Relaxed structures: I4/mmm In(110) on I4/mmm La2O2Te(103)

10 cells of In(110) on 3 of La2O2Te(103), with [1-10] along [3-1-1]; the film is strained by +2.8% and −2.3% in the plane and −0.3% along its normal. The learned potential PET-MAD placed the film on the substrate, for up to three pairs of terminations. DFT then relaxed up to 6 Å on each side of the interface, with the rest of the substrate held and the rest of the film rigid, and the same atoms of each slab alone.

The interface (In50La42O42Te21), relaxed in r2SCAN+rVV10:
155
Lattice="2.0565 8.9872 0 -12.339 0 0 0 0 44.8" pbc="T T F"
O -10.281 4.047 6.929
O -6.168 4.047 6.929
O -2.055 4.047 6.929
La -10.285 1.771 7.599
La -6.172 1.771 7.599
La -2.059 1.771 7.599
La -8.232 4.905 7.629
La -4.119 4.905 7.629
La -0.006 4.905 7.629
Te -10.29 7.929 7.595
Te -6.176 7.929 7.595
Te -2.063 7.929 7.595
O -8.227 2.67 8.344
O -4.114 2.67 8.344
O -0.001 2.67 8.344
O -10.282 1.33 9.857
O -6.169 1.33 9.857
O -2.056 1.33 9.857
Te -10.282 5.098 10.539
Te -6.169 5.098 10.539
Te -2.056 5.098 10.539
La -8.228 7.998 10.463
La -4.115 7.998 10.463
La -0.002 7.998 10.463
La -8.227 2.172 10.695
La -4.114 2.172 10.695
La -0.001 2.172 10.695
O -10.283 8.901 11.32
O -6.17 8.901 11.32
O -2.057 8.901 11.32
O -8.226 7.506 12.799
O -4.113 7.506 12.799
O 0 7.506 12.799
Te -10.283 2.307 13.547
Te -6.17 2.307 13.547
Te -2.057 2.307 13.547
La -8.226 5.225 13.474
La -4.113 5.225 13.474
La 0 5.225 13.474
La -10.283 8.375 13.62
La -6.17 8.375 13.62
La -2.057 8.375 13.62
O -10.283 6.094 14.295
O -6.169 6.094 14.295
O -2.056 6.094 14.295
O -8.226 4.683 15.79
O -4.113 4.683 15.79
O 0 4.683 15.79
La -8.226 2.402 16.465
La -4.113 2.402 16.465
La 0 2.402 16.465
Te -8.226 8.47 16.538
Te -4.113 8.47 16.538
Te 0 8.47 16.538
La -10.283 5.552 16.611
La -6.17 5.552 16.611
La -2.057 5.552 16.611
O -10.283 3.271 17.285
O -6.17 3.271 17.285
O -2.057 3.271 17.285
O -8.226 1.859 18.781
O -4.113 1.859 18.781
O 0 1.859 18.781
Te -8.226 5.647 19.529
Te -4.113 5.647 19.529
Te 0 5.647 19.529
La -10.283 8.565 19.456
La -6.169 8.565 19.456
La -2.057 8.565 19.456
La -10.283 2.728 19.602
La -6.17 2.728 19.602
La -2.057 2.728 19.602
O -10.283 0.447 20.276
O -6.17 0.447 20.276
O -2.057 0.447 20.276
O -10.289 8.012 21.768
O -6.169 8.011 21.759
O -2.051 8.013 21.766
La -6.17 5.747 22.434
La -2.054 5.74 22.448
Te -8.231 2.832 22.501
Te -4.104 2.827 22.543
La -10.287 5.742 22.453
Te -0.005 2.818 22.564
La -8.225 8.888 22.606
La -4.113 8.895 22.596
La 0.003 8.892 22.602
O -8.231 6.592 23.261
O -4.103 6.605 23.258
O -0.009 6.604 23.281
O -10.301 5.216 24.792
O -6.151 5.234 24.763
O -2.061 5.204 24.796
Te -8.219 0.009 25.428
La -10.232 2.945 25.444
La -6.202 2.943 25.384
Te -4.118 0.015 25.48
La -2.081 2.943 25.474
Te -10.274 8.972 25.504
La -8.217 6.088 25.58
La -4.12 6.137 25.566
La -0.005 6.096 25.59
O -8.203 3.775 26.032
O -0.008 3.749 26.219
O -4.144 3.801 26.212
In -10.028 0.694 28.323
In -3.569 8.763 28.304
In 0.098 3.437 28.49
In -4.448 3.966 28.483
In 1.181 7.869 28.569
In -6.248 6.677 28.658
In -2.466 1.506 28.763
In -7.282 2.527 28.769
In -9.628 5.144 28.825
In -1.94 5.973 28.762
In -8.643 7.504 30.663
In -7.858 0.166 30.818
In -0.05 1.169 30.816
In -1.258 8.222 30.83
In -4.944 1.893 30.907
In -9.732 2.874 30.93
In -2.187 3.763 31.012
In -7.008 4.687 31.007
In 0.527 5.594 31.032
In -4.144 6.377 31.013
In -10.955 0.374 33.48
In -3.346 1.273 33.48
In -8.076 2.172 33.48
In -0.467 3.071 33.48
In -5.197 3.969 33.48
In -9.927 4.868 33.48
In -2.318 5.767 33.48
In -7.048 6.665 33.48
In 0.561 7.564 33.48
In -4.168 8.463 33.48
In -0.981 0.817 35.795
In -5.711 1.716 35.795
In -10.441 2.615 35.795
In -2.832 3.513 35.795
In -7.562 4.412 35.795
In 0.047 5.311 35.795
In -4.683 6.209 35.795
In -9.413 7.108 35.795
In -1.803 8.007 35.795
In -6.533 8.906 35.795
In -10.955 0.372 38.134
In -3.346 1.27 38.134
In -8.076 2.169 38.134
In -0.467 3.068 38.134
In -5.197 3.967 38.134
In -9.927 4.865 38.134
In -2.318 5.764 38.134
In -7.048 6.663 38.134
In 0.561 7.562 38.134
In -4.169 8.46 38.134

The strained slab of I4/mmm In(110) alone (In50), relaxed in r2SCAN+rVV10:
50
Lattice="2.0565 8.9872 0 -12.339 0 0 0 0 22.4" pbc="T T F"
In -10.304 0.611 6.404
In -2.695 1.51 6.404
In -7.425 2.409 6.404
In 0.184 3.307 6.404
In -4.546 4.206 6.404
In -9.275 5.105 6.404
In -1.666 6.003 6.404
In -6.396 6.902 6.404
In 1.213 7.801 6.404
In -3.517 8.7 6.404
In -7.938 0.16 8.749
In -0.329 1.059 8.749
In -5.059 1.958 8.749
In -9.789 2.856 8.749
In -2.18 3.755 8.749
In -6.91 4.654 8.749
In 0.699 5.553 8.749
In -4.031 6.451 8.749
In -8.761 7.35 8.749
In -1.152 8.249 8.749
In -10.302 0.608 11.2
In -2.693 1.506 11.2
In -7.423 2.405 11.2
In 0.186 3.304 11.2
In -4.544 4.202 11.2
In -9.274 5.101 11.2
In -1.665 6 11.2
In -6.395 6.899 11.2
In 1.214 7.797 11.2
In -3.515 8.696 11.2
In -7.937 0.151 13.516
In -0.328 1.05 13.516
In -5.058 1.949 13.516
In -9.788 2.848 13.516
In -2.179 3.746 13.516
In -6.909 4.645 13.516
In 0.7 5.544 13.516
In -4.03 6.442 13.516
In -8.76 7.341 13.516
In -1.151 8.24 13.516
In -10.302 0.605 15.855
In -2.693 1.504 15.855
In -7.423 2.402 15.855
In 0.186 3.301 15.855
In -4.544 4.2 15.855
In -9.274 5.098 15.855
In -1.665 5.997 15.855
In -6.395 6.896 15.855
In 1.214 7.795 15.855
In -3.516 8.693 15.855
